Relaxed structures: Cmcm ZrSi2(010) on P-3m1 La2O2Se(01-11)

10 cells of ZrSi2(010) on 4 of La2O2Se(01-11), with [201] along [2-1-10]; the film is strained by −0.9% and −2.8% in the plane and +1.7% along its normal. The learned potential PET-MAD placed the film on the substrate, for up to three pairs of terminations. DFT then relaxed up to 6 Å on each side of the interface, with the rest of the substrate held and the rest of the film rigid, and the same atoms of each slab alone.

The interface (48 La, 48 O, 24 Se, 80 Si and 40 Zr atoms), relaxed in r2SCAN+rVV10:
240
Lattice="-8.148 0 0 0 -15.9508 0 0 0 46.08" pbc="T T F"
O -4.077 -12.651 7.006
O -0.003 -12.651 7.006
O -6.114 -4.675 7.006
O -2.04 -4.675 7.006
La -6.117 -13.712 7.53
La -2.043 -13.712 7.53
Se -6.113 -8.196 7.491
Se -2.039 -8.196 7.491
La -4.08 -5.737 7.53
La -0.006 -5.737 7.53
Se -4.076 -0.221 7.491
Se -0.002 -0.221 7.491
La -4.076 -10.547 7.916
La -0.002 -10.547 7.916
La -6.113 -2.572 7.916
La -2.039 -2.572 7.916
O -6.112 -11.566 8.684
O -2.038 -11.566 8.684
O -4.074 -3.591 8.684
O 0 -3.591 8.684
O -6.113 -14.234 9.874
O -2.039 -14.234 9.874
O -4.076 -6.259 9.874
O -0.002 -6.259 9.874
La -4.078 -15.315 10.627
La -0.004 -15.315 10.627
La -6.115 -7.34 10.627
La -2.041 -7.34 10.627
Se -4.076 -9.7 10.821
Se -0.002 -9.7 10.821
Se -6.113 -1.725 10.821
Se -2.039 -1.725 10.821
La -6.112 -12.088 10.988
La -2.038 -12.088 10.988
La -4.075 -4.112 10.988
La -0.001 -4.112 10.988
O -4.074 -13.162 11.712
O 0 -13.162 11.712
O -6.111 -5.186 11.712
O -2.037 -5.186 11.712
O -4.074 -15.79 13.038
O 0 -15.79 13.038
O -6.111 -7.814 13.038
O -2.037 -7.814 13.038
La -4.074 -8.9 13.814
La 0 -8.9 13.814
La -6.111 -0.924 13.814
La -2.037 -0.924 13.814
Se -6.111 -11.268 13.957
Se -2.037 -11.268 13.957
Se -4.074 -3.293 13.957
Se 0 -3.293 13.957
La -4.074 -13.637 14.1
La 0 -13.637 14.1
La -6.111 -5.662 14.1
La -2.037 -5.662 14.1
O -6.111 -14.723 14.876
O -2.037 -14.723 14.876
O -4.074 -6.747 14.876
O 0 -6.747 14.876
O -4.074 -9.375 16.203
O 0 -9.375 16.203
O -6.111 -1.4 16.203
O -2.037 -1.4 16.203
La -6.111 -10.461 16.979
La -2.037 -10.461 16.979
La -4.074 -2.485 16.979
La 0 -2.485 16.979
Se -4.074 -12.829 17.121
Se 0 -12.829 17.121
Se -6.111 -4.854 17.121
Se -2.037 -4.854 17.121
La -6.111 -15.198 17.264
La -2.037 -15.198 17.264
La -4.074 -7.222 17.264
La 0 -7.222 17.264
O -6.111 -8.308 18.04
O -2.037 -8.308 18.04
O -4.074 -0.333 18.04
O 0 -0.333 18.04
O -4.079 -2.987 19.338
O -6.096 -10.954 19.377
O -2.053 -10.933 19.36
O -8.144 -2.981 19.353
La -0.018 -12.04 20.138
La -2.054 -4.068 20.148
La -4.061 -12.027 20.175
La -6.093 -4.053 20.157
Se -6.119 -14.368 20.311
Se -2.034 -14.375 20.34
Se -4.064 -6.458 20.294
Se -0.015 -6.42 20.339
La -6.096 -8.783 20.408
La -2.054 -8.786 20.42
La -8.147 -0.854 20.435
La -4.074 -0.802 20.401
O -6.08 -1.875 21.15
O -2.067 -1.878 21.123
O -0.028 -9.867 21.172
O -4.042 -9.889 21.252
O -5.897 -4.553 22.517
O -2.258 -4.571 22.507
O -4.034 -12.458 22.631
O -0.071 -12.481 22.551
O -8.145 -3.262 23.219
La -6.098 -13.696 23.293
Se -6.119 -8.024 23.305
La -8.095 -5.506 23.298
Se -4.061 -15.934 23.381
Se -0.011 -15.905 23.446
La -2.028 -13.638 23.43
La -4.085 -5.656 23.38
La -8.094 -10.304 23.502
La -2.025 -2.351 23.481
La -6.133 -2.324 23.54
La -4.124 -10.307 23.645
Se -2.018 -7.967 23.678
O -6.26 -11.632 24.527
O -1.976 -10.925 24.632
O -4.053 -3.391 24.596
Si -6.63 -11.932 26.175
Si -3.44 -13.586 26.302
Si -1.823 -10.616 26.294
Si -2.65 -8.003 26.269
Si -4.16 -3.175 26.256
Si -0.931 -4.861 26.391
Si -0.12 -15.223 26.518
Si -5.906 -14.403 26.482
Si -0.8 -12.911 26.512
Si -7.439 -9.557 26.516
Si -4.998 -8.835 26.522
Si -0.026 -7.167 26.481
Si -5.822 -6.39 26.539
Si -6.721 -4.092 26.457
Si -5.084 -0.901 26.529
Si -2.497 -0.12 26.454
Si -3.406 -5.765 26.567
Si -1.673 -2.419 26.605
Si -7.433 -1.716 26.551
Si -4.215 -11.268 26.725
Zr -0.967 -8.852 28.541
Zr -4.206 -15.227 28.57
Zr -2.555 -12.069 28.637
Zr -2.595 -4.087 28.603
Zr -7.45 -13.66 28.739
Zr -5.844 -10.434 28.669
Zr -4.244 -7.284 28.744
Zr -7.482 -5.651 28.708
Zr -5.853 -2.495 28.704
Zr -0.927 -0.873 28.728
Si -0.134 -11.24 29.45
Si -1.765 -14.448 29.457
Si -5.016 -12.839 29.457
Si -3.378 -9.678 29.453
Si -6.691 -8.055 29.465
Si -1.778 -6.477 29.451
Si -5.024 -4.88 29.473
Si -0.157 -3.276 29.462
Si -3.398 -1.678 29.453
Si -6.63 -0.096 29.469
Si -5.838 -14.447 31.004
Si -0.949 -12.852 31.004
Si -4.208 -11.257 31.004
Si -7.468 -9.661 31.004
Si -2.579 -8.066 31.004
Si -5.838 -6.471 31.004
Si -0.949 -4.876 31.004
Si -4.208 -3.281 31.004
Si -7.468 -1.686 31.004
Si -2.579 -0.091 31.004
Zr -0.134 -15.243 31.838
Zr -3.394 -13.648 31.838
Zr -6.653 -12.053 31.838
Zr -1.764 -10.458 31.838
Zr -5.023 -8.863 31.838
Zr -0.134 -7.268 31.838
Zr -3.394 -5.673 31.838
Zr -6.653 -4.078 31.838
Zr -1.764 -2.483 31.838
Zr -5.023 -0.888 31.838
Si -4.208 -15.244 33.999
Si -1.763 -14.447 33.992
Si -7.468 -13.649 33.999
Si -5.022 -12.851 33.992
Si -2.579 -12.054 33.999
Si -0.133 -11.256 33.992
Si -5.838 -10.459 33.999
Si -3.393 -9.661 33.992
Si -0.949 -8.863 33.999
Si -6.652 -8.066 33.992
Si -4.208 -7.268 33.999
Si -1.763 -6.471 33.992
Si -7.468 -5.673 33.999
Si -5.022 -4.876 33.992
Si -2.579 -4.078 33.999
Si -0.133 -3.281 33.992
Si -5.838 -2.483 33.999
Si -3.393 -1.686 33.992
Si -0.949 -0.888 33.999
Si -6.652 -0.091 33.992
Zr -5.839 -14.446 36.124
Zr -0.95 -12.851 36.124
Zr -4.21 -11.256 36.124
Zr -7.469 -9.661 36.124
Zr -2.58 -8.066 36.124
Zr -5.839 -6.471 36.124
Zr -0.95 -4.876 36.124
Zr -4.21 -3.281 36.124
Zr -7.469 -1.686 36.124
Zr -2.58 -0.091 36.124
Si -0.136 -15.243 37.065
Si -3.395 -13.648 37.065
Si -6.654 -12.053 37.065
Si -1.766 -10.458 37.065
Si -5.025 -8.863 37.065
Si -0.136 -7.268 37.065
Si -3.395 -5.673 37.065
Si -6.654 -4.077 37.065
Si -1.766 -2.483 37.065
Si -5.025 -0.887 37.065
Si -4.211 -15.242 38.762
Si -7.47 -13.647 38.762
Si -2.581 -12.052 38.762
Si -5.84 -10.457 38.762
Si -0.952 -8.861 38.762
Si -4.211 -7.266 38.762
Si -7.47 -5.671 38.762
Si -2.581 -4.076 38.762
Si -5.84 -2.481 38.762
Si -0.952 -0.886 38.762
Zr -1.767 -14.443 39.119
Zr -5.026 -12.848 39.119
Zr -0.138 -11.253 39.119
Zr -3.397 -9.658 39.119
Zr -6.656 -8.063 39.119
Zr -1.767 -6.468 39.119
Zr -5.026 -4.873 39.119
Zr -0.138 -3.278 39.119
Zr -3.397 -1.683 39.119
Zr -6.656 -0.088 39.119

The strained slab of Cmcm ZrSi2(010) alone (80 Si and 40 Zr atoms), relaxed in r2SCAN+rVV10:
120
Lattice="-8.148 0 0 0 -15.9508 0 0 0 25.92" pbc="T T F"
Si -0.146 -15.26 6.629
Si -5.849 -14.463 6.618
Si -3.405 -13.665 6.629
Si -0.96 -12.868 6.618
Si -6.664 -12.07 6.629
Si -4.22 -11.273 6.618
Si -1.775 -10.475 6.629
Si -7.479 -9.678 6.618
Si -5.035 -8.88 6.629
Si -2.59 -8.083 6.618
Si -0.146 -7.285 6.629
Si -5.849 -6.488 6.618
Si -3.405 -5.69 6.629
Si -0.96 -4.893 6.618
Si -6.664 -4.095 6.629
Si -4.22 -3.298 6.618
Si -1.775 -2.499 6.629
Si -7.479 -1.702 6.618
Si -5.035 -0.904 6.629
Si -2.59 -0.107 6.618
Zr -4.22 -15.26 8.877
Zr -7.479 -13.665 8.877
Zr -2.591 -12.07 8.877
Zr -5.85 -10.475 8.877
Zr -0.961 -8.88 8.877
Zr -4.22 -7.285 8.877
Zr -7.479 -5.69 8.877
Zr -2.591 -4.095 8.877
Zr -5.85 -2.5 8.877
Zr -0.961 -0.905 8.877
Si -1.776 -14.463 9.608
Si -5.035 -12.868 9.608
Si -0.146 -11.273 9.608
Si -3.405 -9.678 9.608
Si -6.665 -8.082 9.608
Si -1.776 -6.488 9.608
Si -5.035 -4.892 9.608
Si -0.146 -3.297 9.608
Si -3.405 -1.702 9.608
Si -6.665 -0.107 9.608
Si -5.85 -14.463 11.17
Si -0.961 -12.868 11.17
Si -4.22 -11.273 11.17
Si -7.479 -9.678 11.17
Si -2.591 -8.083 11.17
Si -5.85 -6.488 11.17
Si -0.961 -4.893 11.17
Si -4.22 -3.298 11.17
Si -7.479 -1.703 11.17
Si -2.591 -0.107 11.17
Zr -0.146 -15.26 12.004
Zr -3.405 -13.665 12.004
Zr -6.665 -12.07 12.004
Zr -1.776 -10.474 12.004
Zr -5.035 -8.879 12.004
Zr -0.146 -7.284 12.004
Zr -3.405 -5.689 12.004
Zr -6.665 -4.094 12.004
Zr -1.776 -2.499 12.004
Zr -5.035 -0.904 12.004
Si -4.22 -15.26 14.165
Si -1.775 -14.463 14.158
Si -7.479 -13.665 14.165
Si -5.034 -12.868 14.158
Si -2.591 -12.07 14.165
Si -0.145 -11.273 14.158
Si -5.85 -10.475 14.165
Si -3.404 -9.678 14.158
Si -0.961 -8.88 14.165
Si -6.663 -8.083 14.158
Si -4.22 -7.285 14.165
Si -1.775 -6.488 14.158
Si -7.479 -5.69 14.165
Si -5.034 -4.893 14.158
Si -2.591 -4.095 14.165
Si -0.145 -3.297 14.158
Si -5.85 -2.5 14.165
Si -3.404 -1.702 14.158
Si -0.961 -0.905 14.165
Si -6.663 -0.107 14.158
Zr -5.851 -14.463 16.29
Zr -0.962 -12.868 16.29
Zr -4.221 -11.273 16.29
Zr -7.481 -9.678 16.29
Zr -2.592 -8.083 16.29
Zr -5.851 -6.488 16.29
Zr -0.962 -4.893 16.29
Zr -4.221 -3.297 16.29
Zr -7.481 -1.702 16.29
Zr -2.592 -0.107 16.29
Si -0.148 -15.26 17.231
Si -3.407 -13.665 17.231
Si -6.666 -12.069 17.231
Si -1.777 -10.474 17.231
Si -5.037 -8.879 17.231
Si -0.148 -7.284 17.231
Si -3.407 -5.689 17.231
Si -6.666 -4.094 17.231
Si -1.777 -2.499 17.231
Si -5.037 -0.904 17.231
Si -4.223 -15.258 18.928
Si -7.482 -13.663 18.928
Si -2.593 -12.068 18.928
Si -5.852 -10.473 18.928
Si -0.963 -8.878 18.928
Si -4.223 -7.283 18.928
Si -7.482 -5.688 18.928
Si -2.593 -4.093 18.928
Si -5.852 -2.498 18.928
Si -0.963 -0.903 18.928
Zr -1.779 -14.46 19.285
Zr -5.038 -12.865 19.285
Zr -0.149 -11.27 19.285
Zr -3.409 -9.675 19.285
Zr -6.668 -8.079 19.285
Zr -1.779 -6.485 19.285
Zr -5.038 -4.889 19.285
Zr -0.149 -3.294 19.285
Zr -3.409 -1.699 19.285
Zr -6.668 -0.104 19.285
